Relaxed structures: F-43m CdTe(100) on Pmn21 Te2SO7(010)

4 cells of CdTe(100) on 2 of Te2SO7(010), with [01-1] along [100]; the film is strained by −0.4% and −4.4% in the plane and +3.4% along its normal. The learned potential PET-MAD placed the film on the substrate, for up to three pairs of terminations. DFT then relaxed up to 6 Å on each side of the interface, with the rest of the substrate held and the rest of the film rigid, and the same atoms of each slab alone.

The strained slab of F-43m CdTe(100) alone (28 Cd and 28 Te atoms), relaxed in r2SCAN+rVV10:
56
Lattice="0 8.8242 0 -9.1958 0 0 0 0 33.6" pbc="T T F"
Cd -6.779 2.21 6.556
Te -4.134 2.211 6.614
Te -0.229 2.212 6.614
Te -8.732 6.623 6.614
Te -4.827 6.624 6.614
Cd -2.181 6.622 6.555
Cd -9.078 0.005 8.384
Cd -4.479 0.005 8.386
Cd -9.077 4.418 8.386
Cd -4.48 4.418 8.384
Te -6.779 0.02 10.037
Te -6.778 4.4 10.038
Te -2.181 4.433 10.037
Te -2.18 8.812 10.037
Cd -6.778 2.21 11.768
Cd -2.18 2.21 11.768
Cd -6.778 6.622 11.768
Cd -2.18 6.622 11.768
Te -9.077 2.211 13.403
Te -4.479 2.211 13.403
Te -9.077 6.623 13.403
Te -4.479 6.623 13.403
Cd -9.077 0.004 15.144
Cd -4.479 0.004 15.144
Cd -9.077 4.416 15.144
Cd -4.479 4.416 15.144
Te -6.778 0.005 16.778
Te -2.18 0.005 16.778
Te -6.778 4.417 16.778
Te -2.18 4.417 16.778
Cd -6.778 2.21 18.519
Cd -2.18 2.21 18.519
Cd -6.778 6.622 18.519
Cd -2.18 6.622 18.519
Te -9.077 2.211 20.154
Te -4.479 2.211 20.154
Te -9.077 6.623 20.154
Te -4.479 6.623 20.154
Cd -9.077 0.004 21.894
Cd -4.479 0.004 21.894
Cd -9.077 4.416 21.894
Cd -4.479 4.416 21.894
Te -6.792 0.005 23.522
Te -2.167 0.003 23.523
Te -6.765 4.415 23.523
Te -2.194 4.417 23.522
Cd -6.769 2.21 25.276
Cd -2.174 2.212 25.273
Cd -6.772 6.624 25.273
Cd -2.171 6.622 25.276
Cd -9.078 0.006 27.037
Te -4.472 1.812 26.959
Te -9.073 2.611 26.958
Cd -4.48 4.418 27.037
Te -9.07 6.224 26.959
Te -4.475 7.023 26.958

The interface (28 Cd, 84 O, 12 S and 52 Te atoms), relaxed in r2SCAN+rVV10:
176
Lattice="0 8.8242 0 -9.1958 0 0 0 0 60.48" pbc="T T F"
O -8.877 4.415 6.774
O -4.279 4.415 6.774
S -4.868 4.416 8.061
S -0.27 4.416 8.061
O -5.733 3.195 8.276
O -1.135 3.195 8.276
O -5.73 5.638 8.279
O -1.132 5.638 8.279
O -8.465 4.413 9.192
O -3.867 4.413 9.192
Te -6.893 2.673 10.045
Te -2.295 2.673 10.045
Te -6.9 6.148 10.053
Te -2.302 6.148 10.053
O -5.221 1.97 10.66
O -0.623 1.97 10.66
O -6.379 4.411 10.714
O -1.781 4.411 10.714
O -5.231 6.855 10.667
O -0.633 6.855 10.667
O -7.51 2.403 11.968
O -2.912 2.403 11.968
O -7.518 6.41 11.974
O -2.92 6.41 11.974
O -8.683 8.822 12.004
O -4.085 8.822 12.004
Te -4.602 1.777 12.574
Te -0.004 1.777 12.574
Te -4.606 7.047 12.58
Te -0.009 7.047 12.58
O -9.06 4.412 13.572
O -4.462 4.412 13.572
O -6.175 0 13.701
O -1.577 0 13.701
O -8.094 1.22 14.492
O -3.496 1.22 14.492
O -8.094 7.604 14.492
O -3.496 7.604 14.492
S -7.258 0 14.697
S -2.66 0 14.697
S -4.959 4.412 14.942
S -0.361 4.412 14.942
O -5.795 3.192 15.148
O -1.197 3.192 15.148
O -5.795 5.632 15.148
O -1.197 5.632 15.148
O -8.473 4.412 15.938
O -3.876 4.412 15.938
O -6.761 0 16.068
O -2.163 0 16.068
Te -6.914 2.643 17.045
Te -2.316 2.643 17.045
Te -6.914 6.181 17.045
Te -2.316 6.181 17.045
O -5.194 2.091 17.63
O -0.596 2.091 17.63
O -5.194 6.733 17.63
O -0.596 6.733 17.63
O -6.479 4.412 17.654
O -1.881 4.412 17.654
O -8.778 0 18.916
O -4.18 0 18.916
O -7.493 2.321 18.94
O -2.895 2.321 18.94
O -7.493 6.503 18.94
O -2.895 6.503 18.94
Te -4.615 1.769 19.525
Te -0.017 1.769 19.525
Te -4.615 7.055 19.525
Te -0.017 7.055 19.525
O -9.06 4.412 20.502
O -4.462 4.412 20.502
O -6.175 0 20.632
O -1.577 0 20.632
O -8.094 1.22 21.422
O -3.496 1.22 21.422
O -8.094 7.604 21.422
O -3.496 7.604 21.422
S -7.258 0 21.628
S -2.66 0 21.628
S -4.959 4.412 21.873
S -0.361 4.412 21.873
O -5.795 3.192 22.078
O -1.197 3.192 22.078
O -5.795 5.632 22.078
O -1.197 5.632 22.078
O -8.473 4.412 22.869
O -3.876 4.412 22.869
O -2.165 0.002 23.002
O -6.759 8.82 23.001
Te -2.3 2.626 23.968
Te -6.938 2.663 24.02
Te -6.901 6.2 23.96
Te -2.335 6.16 24.019
O -0.609 2.019 24.544
O -5.208 6.807 24.535
O -6.404 4.43 24.559
O -1.802 4.395 24.564
O -0.65 6.801 24.649
O -5.258 2.019 24.658
O -8.667 0.013 25.861
O -2.899 2.39 25.893
O -7.586 2.53 25.903
O -2.992 6.303 25.899
O -7.494 6.431 25.885
O -4.069 8.802 25.852
Te -4.568 1.708 26.503
Te -0.046 1.771 26.494
Te -4.653 7.05 26.489
Te -9.166 7.102 26.499
O -6.196 0.065 27.312
O -1.579 8.765 27.313
O -3.408 7.456 28.237
O -8.003 1.37 28.251
O -3.425 1.05 28.404
O -8.024 7.765 28.398
S -7.158 0.15 28.465
S -2.552 8.669 28.456
Te -1.25 3.312 29.608
Te -5.848 5.5 29.597
O -6.469 0.308 29.718
O -1.859 8.518 29.708
Cd -8.238 4.342 30.857
Cd -3.642 4.479 30.858
Cd -1.362 1.133 31.549
Cd -5.961 7.682 31.544
Te -3.683 0.019 32.883
Te -8.277 8.81 32.884
Te -7.101 4.423 33.305
Te -2.507 4.412 33.309
Cd -8.103 2.211 34.737
Cd -3.577 2.257 34.734
Cd -8.175 6.576 34.735
Cd -3.507 6.624 34.739
Te -5.792 2.206 36.406
Te -1.194 2.206 36.406
Te -5.792 6.618 36.406
Te -1.194 6.618 36.406
Cd -5.792 -0.001 38.146
Cd -1.194 -0.001 38.146
Cd -5.792 4.411 38.146
Cd -1.194 4.411 38.146
Te -8.091 0 39.781
Te -3.493 0 39.781
Te -8.091 4.412 39.781
Te -3.493 4.412 39.781
Cd -8.091 2.205 41.522
Cd -3.493 2.205 41.522
Cd -8.091 6.617 41.522
Cd -3.493 6.617 41.522
Te -5.792 2.206 43.156
Te -1.194 2.206 43.156
Te -5.792 6.618 43.156
Te -1.194 6.618 43.156
Cd -5.792 -0.001 44.897
Cd -1.194 -0.001 44.897
Cd -5.792 4.411 44.897
Cd -1.194 4.411 44.897
Te -8.091 0 46.532
Te -3.493 0 46.532
Te -8.091 4.412 46.532
Te -3.493 4.412 46.532
Cd -8.079 2.179 48.268
Cd -3.488 2.231 48.266
Cd -8.086 6.643 48.266
Cd -3.481 6.591 48.268
Te -5.785 2.206 49.92
Te -1.188 2.218 49.911
Te -5.786 6.63 49.911
Te -1.187 6.618 49.92
Cd -1.787 0.012 51.548
Cd -6.385 4.425 51.548
Cd -5.182 0.001 51.56
Cd -0.585 4.414 51.56
Te -8.079 4.392 53.625
Te -3.481 8.804 53.625

The strained slab of F-43m CdTe(100) alone (28 Cd and 28 Te atoms), relaxed in r2SCAN+rVV10:
56
Lattice="0 8.8242 0 -9.1958 0 0 0 0 38.4" pbc="T T F"
Te -1.284 2.197 7.074
Te -5.949 6.609 7.074
Cd -1.302 0.535 9.169
Cd -1.3 3.865 9.163
Cd -5.908 4.948 9.169
Cd -5.902 8.277 9.163
Te -8.205 4.41 10.737
Te -3.603 4.411 10.724
Te -8.199 8.823 10.733
Te -3.606 8.822 10.728
Cd -8.186 2.203 12.477
Cd -3.622 2.207 12.473
Cd -8.219 6.619 12.477
Cd -3.588 6.615 12.473
Te -5.904 2.202 14.103
Te -1.306 2.202 14.103
Te -5.904 6.614 14.103
Te -1.306 6.614 14.103
Cd -5.904 4.408 15.844
Cd -1.306 4.408 15.844
Cd -5.904 8.82 15.844
Cd -1.306 8.82 15.844
Te -8.203 4.408 17.478
Te -3.605 4.408 17.478
Te -8.203 8.82 17.478
Te -3.605 8.82 17.478
Cd -8.203 2.202 19.219
Cd -3.605 2.202 19.219
Cd -8.203 6.614 19.219
Cd -3.605 6.614 19.219
Te -5.904 2.202 20.854
Te -1.306 2.202 20.854
Te -5.904 6.614 20.854
Te -1.306 6.614 20.854
Cd -5.904 4.408 22.594
Cd -1.306 4.408 22.594
Cd -5.904 8.82 22.594
Cd -1.306 8.82 22.594
Te -8.203 4.408 24.229
Te -3.605 4.408 24.229
Te -8.203 8.82 24.229
Te -3.605 8.82 24.229
Cd -8.191 2.176 25.965
Cd -3.6 2.227 25.963
Cd -8.198 6.639 25.963
Cd -3.593 6.588 25.965
Te -5.897 2.202 27.617
Te -1.3 2.215 27.608
Te -5.898 6.627 27.608
Te -1.3 6.614 27.617
Cd -1.9 0.009 29.245
Cd -6.497 4.421 29.245
Cd -0.697 4.41 29.257
Cd -5.295 8.822 29.257
Te -8.191 4.389 31.323
Te -3.593 8.801 31.323
